Relaxed surfaces of TlNiO3 (Pnma)

Miller indices refer to the conventional cell with roughly a = 5.4 Å, b = 7.6 Å, c = 5.3 Å. A slab's termination, or an adsorbate's site, needn't be the most stable one. Unless it was free, the lattice is the bulk crystal's, which may come from another functional.

A (121) slab with O added as an adsorbate (16 Ni, 49 O and 16 Tl atoms, net moment 8.2 μB), relaxed in RPBE with the first 40 atoms held:
81
Lattice="7.6283 0 0 -0.1954 10.9432 0 0 0 24.9833" pbc="T T F"
O 3.719 1.501 6.122
O 3.789 6.935 6.115
O 7.152 9.293 6.121
O 7.379 3.617 6.203
O 1.924 5.006 6.587
Tl 1.933 2.709 6.793
O 1.848 10.36 6.752
Tl 2.042 8.116 6.947
Tl 5.599 2.621 6.96
Tl 5.709 7.932 6.998
Ni 0.084 5.218 7.103
Ni 3.71 5.444 7.23
Ni -0.065 10.712 7.159
Ni 3.639 10.933 7.221
O 5.832 0.368 7.325
O 5.676 5.62 7.47
O 0.294 6.981 7.624
O 3.737 3.724 8.03
O 3.907 9.24 8.024
O 0.671 1.388 8.051
O 3.218 6.727 8.754
O 3.638 1.082 8.941
O 0.209 4.511 8.928
O 7.423 9.958 8.974
O 5.844 2.632 9.363
O 5.746 7.873 9.527
Tl 5.815 0.296 9.69
Tl 1.818 0.24 9.842
Ni 3.939 2.892 9.819
Tl 5.963 5.608 9.837
Ni 3.827 8.362 9.81
Ni 0.055 2.924 9.953
Ni -0.048 8.392 9.967
Tl 1.992 5.495 10.059
O 1.909 8.858 10.107
O 1.989 3.115 10.333
O 4.196 4.686 10.75
O 7.572 1.254 10.91
O 0.161 6.751 10.9
O 4.383 9.988 10.975
O 7.166 4.246 11.507
O 4.15 2.026 11.577
O 3.75 7.47 11.595
O 7.347 9.545 11.732
O 2.118 0.171 12.146
O 2.006 5.386 12.378
Tl 1.918 8.743 12.41
Ni 3.955 5.825 12.542
Ni 4.047 0.356 12.551
Tl 5.567 8.626 12.633
Ni 0.185 0.4 12.655
Tl 5.9 2.984 12.715
Tl 2.309 3.064 12.68
Ni 0.084 5.873 12.674
O 5.785 6.349 12.984
O 5.904 0.629 13.102
O 0.524 2.189 13.562
O 4.067 4.28 13.584
O 3.684 9.705 13.568
O 0.658 7.529 13.72
O 0.202 10.518 14.42
O 3.511 1.865 14.457
O 0.056 4.99 14.506
O 5.97 2.835 14.975
O 3.635 7.202 14.957
O 5.83 8.654 15.001
Ni 0.13 3.267 15.348
Ni 0.173 8.835 15.259
Ni 3.804 9.012 15.406
Tl 6.123 0.552 15.493
Ni 4.224 3.374 15.477
Tl 1.77 6.279 15.473
Tl 5.851 6.319 15.477
Tl 2.152 0.629 15.701
O 1.959 9.239 15.911
O 1.629 3.969 16.228
O 4.134 10.601 16.294
O 0.244 1.702 16.379
O 0.055 7.37 16.405
O 4.71 4.782 16.472
O 2.706 3.21 16.591

A (121) slab with O added as an adsorbate (16 Ni, 49 O and 16 Tl atoms, net moment 8.2 μB), relaxed in RPBE with the first 40 atoms held:
81
Lattice="7.6283 0 0 -0.1954 10.9432 0 0 0 24.9833" pbc="T T F"
O 3.719 1.501 6.122
O 3.789 6.935 6.115
O 7.152 9.293 6.121
O 7.379 3.617 6.203
O 1.924 5.006 6.587
Tl 1.933 2.709 6.793
O 1.848 10.36 6.752
Tl 2.042 8.116 6.947
Tl 5.599 2.621 6.96
Tl 5.709 7.932 6.998
Ni 0.084 5.218 7.103
Ni 3.71 5.444 7.23
Ni -0.065 10.712 7.159
Ni 3.639 10.933 7.221
O 5.832 0.368 7.325
O 5.676 5.62 7.47
O 0.294 6.981 7.624
O 3.737 3.724 8.03
O 3.907 9.24 8.024
O 0.671 1.388 8.051
O 3.218 6.727 8.754
O 3.638 1.082 8.941
O 0.209 4.511 8.928
O 7.423 9.958 8.974
O 5.844 2.632 9.363
O 5.746 7.873 9.527
Tl 5.815 0.296 9.69
Tl 1.818 0.24 9.842
Ni 3.939 2.892 9.819
Tl 5.963 5.608 9.837
Ni 3.827 8.362 9.81
Ni 0.055 2.924 9.953
Ni -0.048 8.392 9.967
Tl 1.992 5.495 10.059
O 1.909 8.858 10.107
O 1.989 3.115 10.333
O 4.196 4.686 10.75
O 7.572 1.254 10.91
O 0.161 6.751 10.9
O 4.383 9.988 10.975
O 7.175 4.244 11.52
O 4.16 2.031 11.568
O 3.759 7.472 11.596
O 7.344 9.544 11.732
O 2.108 0.18 12.135
O 2.015 5.379 12.367
Tl 1.905 8.729 12.419
Ni 4.032 0.364 12.538
Ni 3.959 5.827 12.538
Tl 2.28 3.045 12.634
Tl 5.562 8.619 12.629
Ni 0.172 0.395 12.655
Ni 0.115 5.86 12.706
Tl 5.919 2.979 12.751
O 5.807 6.335 13.008
O 5.887 0.645 13.114
O 4.091 4.255 13.525
O 0.482 2.2 13.556
O 3.66 9.721 13.552
O 0.669 7.513 13.749
O 3.435 1.876 14.415
O 0.193 10.524 14.407
O 0.16 4.974 14.524
O 3.617 7.239 14.902
O 5.806 8.696 14.96
O 5.93 2.903 15.094
Ni 0.125 8.846 15.237
Ni 0.223 3.223 15.31
Ni 4.078 3.471 15.322
Ni 3.801 9.023 15.374
Tl 6.096 0.601 15.495
Tl 5.839 6.297 15.483
Tl 2.152 0.574 15.7
Tl 1.793 6.362 15.66
O 1.947 9.197 15.899
O 2.114 3.483 15.999
O 4.459 4.879 16.345
O 4.107 10.618 16.284
O 0.275 1.665 16.376
O -0.041 7.412 16.411
O 1.789 4.452 16.931

A (121) slab with O2H added as an adsorbate (1 H, 16 Ni, 50 O and 16 Tl atoms, net moment 4.1 μB), relaxed in RPBE with the first 40 atoms held:
83
Lattice="7.6283 0 0 -0.1954 10.9432 0 0 0 24.9833" pbc="T T F"
O 3.719 1.501 6.122
O 3.789 6.935 6.115
O 7.152 9.293 6.121
O 7.379 3.617 6.203
O 1.924 5.006 6.587
Tl 1.933 2.709 6.793
O 1.848 10.36 6.752
Tl 2.042 8.116 6.947
Tl 5.599 2.621 6.96
Tl 5.709 7.932 6.998
Ni 0.084 5.218 7.103
Ni 3.71 5.444 7.23
Ni -0.065 10.712 7.159
Ni 3.639 10.933 7.221
O 5.832 0.368 7.325
O 5.676 5.62 7.47
O 0.294 6.981 7.624
O 3.737 3.724 8.03
O 3.907 9.24 8.024
O 0.671 1.388 8.051
O 3.218 6.727 8.754
O 3.638 1.082 8.941
O 0.209 4.511 8.928
O 7.423 9.958 8.974
O 5.844 2.632 9.363
O 5.746 7.873 9.527
Tl 5.815 0.296 9.69
Tl 1.818 0.24 9.842
Ni 3.939 2.892 9.819
Tl 5.963 5.608 9.837
Ni 3.827 8.362 9.81
Ni 0.055 2.924 9.953
Ni -0.048 8.392 9.967
Tl 1.992 5.495 10.059
O 1.909 8.858 10.107
O 1.989 3.115 10.333
O 4.196 4.686 10.75
O 7.572 1.254 10.91
O 0.161 6.751 10.9
O 4.383 9.988 10.975
O 7.139 4.224 11.502
O 4.164 2.037 11.572
O 3.734 7.455 11.59
O 7.35 9.529 11.732
O 2.121 0.176 12.145
O 2.017 5.347 12.387
Tl 1.909 8.728 12.423
Ni 4.046 0.333 12.516
Ni 0.079 5.841 12.649
Ni 3.938 5.822 12.557
Tl 5.559 8.629 12.617
Ni 0.172 0.386 12.658
Tl 2.307 3.034 12.66
Tl 5.904 2.981 12.814
O 5.779 6.348 12.929
O 5.889 0.617 13.11
O 0.463 2.188 13.529
O 4.12 4.256 13.629
O 3.679 9.678 13.557
O 0.682 7.466 13.725
O -0.044 4.93 14.433
O 0.202 10.462 14.447
O 3.423 1.864 14.452
O 3.659 7.13 14.852
O 5.852 8.613 14.988
O 5.929 2.845 15.174
Ni 0.274 3.237 15.268
Tl 5.882 6.317 15.318
Ni 0.204 8.756 15.262
Ni 3.973 3.406 15.43
Tl 1.809 6.103 15.447
Ni 3.856 8.923 15.377
Tl 6.156 0.586 15.511
Tl 2.188 0.477 15.698
O 2.041 3.885 15.716
O 1.999 9.128 15.904
O 4.176 10.514 16.263
O 0.416 1.717 16.357
O 0.1 7.251 16.369
O 4.511 4.94 16.48
O 3.848 2.375 17.144
H 4.91 4.566 17.293
O 4.356 2.836 18.21

A (121) slab with O2H added as an adsorbate (1 H, 16 Ni, 50 O and 16 Tl atoms, net moment 3.6 μB), relaxed in RPBE with the first 40 atoms held:
83
Lattice="7.6283 0 0 -0.1954 10.9432 0 0 0 24.9833" pbc="T T F"
O 3.719 1.501 6.122
O 3.789 6.935 6.115
O 7.152 9.293 6.121
O 7.379 3.617 6.203
O 1.924 5.006 6.587
Tl 1.933 2.709 6.793
O 1.848 10.36 6.752
Tl 2.042 8.116 6.947
Tl 5.599 2.621 6.96
Tl 5.709 7.932 6.998
Ni 0.084 5.218 7.103
Ni 3.71 5.444 7.23
Ni -0.065 10.712 7.159
Ni 3.639 10.933 7.221
O 5.832 0.368 7.325
O 5.676 5.62 7.47
O 0.294 6.981 7.624
O 3.737 3.724 8.03
O 3.907 9.24 8.024
O 0.671 1.388 8.051
O 3.218 6.727 8.754
O 3.638 1.082 8.941
O 0.209 4.511 8.928
O 7.423 9.958 8.974
O 5.844 2.632 9.363
O 5.746 7.873 9.527
Tl 5.815 0.296 9.69
Tl 1.818 0.24 9.842
Ni 3.939 2.892 9.819
Tl 5.963 5.608 9.837
Ni 3.827 8.362 9.81
Ni 0.055 2.924 9.953
Ni -0.048 8.392 9.967
Tl 1.992 5.495 10.059
O 1.909 8.858 10.107
O 1.989 3.115 10.333
O 4.196 4.686 10.75
O 7.572 1.254 10.91
O 0.161 6.751 10.9
O 4.383 9.988 10.975
O 4.163 2.01 11.535
O 7.151 4.222 11.491
O 3.744 7.444 11.556
O 7.338 9.507 11.726
O 2.106 0.126 12.139
O 2.022 5.325 12.361
Tl 1.917 8.669 12.423
Ni 3.989 5.756 12.477
Ni 4.025 0.323 12.556
Tl 5.561 8.582 12.647
Ni 0.165 0.317 12.658
Tl 2.267 3.024 12.665
Ni 0.068 5.813 12.66
Tl 5.95 2.9 12.776
O 5.798 6.313 12.891
O 5.898 0.556 13.106
O 4.218 4.185 13.483
O 0.407 2.183 13.571
O 3.68 9.637 13.571
O 0.705 7.395 13.711
O 3.485 1.634 14.223
O 7.513 4.876 14.426
O 0.196 10.355 14.404
O 3.615 7.088 14.891
O 5.843 8.487 15.006
O 2.116 3.711 15.143
Ni 4.002 3.304 15.236
Ni 0.213 8.635 15.218
O 5.888 2.727 15.254
Ni 0.244 3.165 15.309
Ni 3.842 8.848 15.378
Tl 6.179 0.461 15.494
Tl 5.78 6.131 15.456
Tl 2.23 0.399 15.612
Tl 1.841 5.915 15.613
O 1.997 9.069 15.88
O 0.458 1.547 16.311
O 4.243 4.725 16.311
O 0.127 7.184 16.328
O 4.172 10.467 16.271
O 0.365 4.031 17.038
O 6.819 4.647 17.533
H 6.199 3.898 17.67

A (121) slab (16 Ni, 48 O and 16 Tl atoms, net moment 8.2 μB), relaxed in RPBE with the first 40 atoms held:
80
Lattice="7.6283 0 0 -0.1954 10.9432 0 0 0 24.9833" pbc="T T F"
O 3.719 1.501 6.122
O 3.789 6.935 6.115
O 7.152 9.293 6.121
O 7.379 3.617 6.203
O 1.924 5.006 6.587
Tl 1.933 2.709 6.793
O 1.848 10.36 6.752
Tl 2.042 8.116 6.947
Tl 5.599 2.621 6.96
Tl 5.709 7.932 6.998
Ni 0.084 5.218 7.103
Ni 3.71 5.444 7.23
Ni -0.065 10.712 7.159
Ni 3.639 10.933 7.221
O 5.832 0.368 7.325
O 5.676 5.62 7.47
O 0.294 6.981 7.624
O 3.737 3.724 8.03
O 3.907 9.24 8.024
O 0.671 1.388 8.051
O 3.218 6.727 8.754
O 3.638 1.082 8.941
O 0.209 4.511 8.928
O 7.423 9.958 8.974
O 5.844 2.632 9.363
O 5.746 7.873 9.527
Tl 5.815 0.296 9.69
Tl 1.818 0.24 9.842
Ni 3.939 2.892 9.819
Tl 5.963 5.608 9.837
Ni 3.827 8.362 9.81
Ni 0.055 2.924 9.953
Ni -0.048 8.392 9.967
Tl 1.992 5.495 10.059
O 1.909 8.858 10.107
O 1.989 3.115 10.333
O 4.196 4.686 10.75
O 7.572 1.254 10.91
O 0.161 6.751 10.9
O 4.383 9.988 10.975
O 7.158 4.244 11.513
O 4.16 2.033 11.572
O 3.751 7.48 11.583
O 7.343 9.546 11.735
O 2.116 0.17 12.15
O 2.001 5.374 12.375
Tl 1.919 8.735 12.423
Ni 4.053 0.361 12.525
Ni 3.96 5.838 12.514
Tl 2.284 3.049 12.641
Tl 5.576 8.622 12.648
Ni 0.166 0.394 12.664
Ni 0.083 5.87 12.673
Tl 5.916 2.991 12.791
O 5.793 6.358 12.958
O 5.891 0.656 13.116
O 0.465 2.204 13.541
O 4.112 4.274 13.51
O 3.703 9.72 13.555
O 0.692 7.503 13.726
O 3.428 1.906 14.435
O 0.007 4.992 14.457
O 0.17 10.508 14.452
O 3.615 7.254 14.868
O 5.863 8.614 15.013
O 5.9 2.921 15.157
Ni 0.272 3.299 15.26
Ni 3.974 3.523 15.326
Ni 0.199 8.788 15.251
Ni 3.824 9.017 15.379
Tl 6.133 0.669 15.522
Tl 1.871 6.112 15.541
Tl 5.828 6.302 15.491
Tl 2.169 0.581 15.688
O 2.06 3.867 15.741
O 1.985 9.227 15.894
O 4.157 10.619 16.28
O 0.386 1.787 16.361
O 4.382 4.942 16.366
O 0.12 7.298 16.366
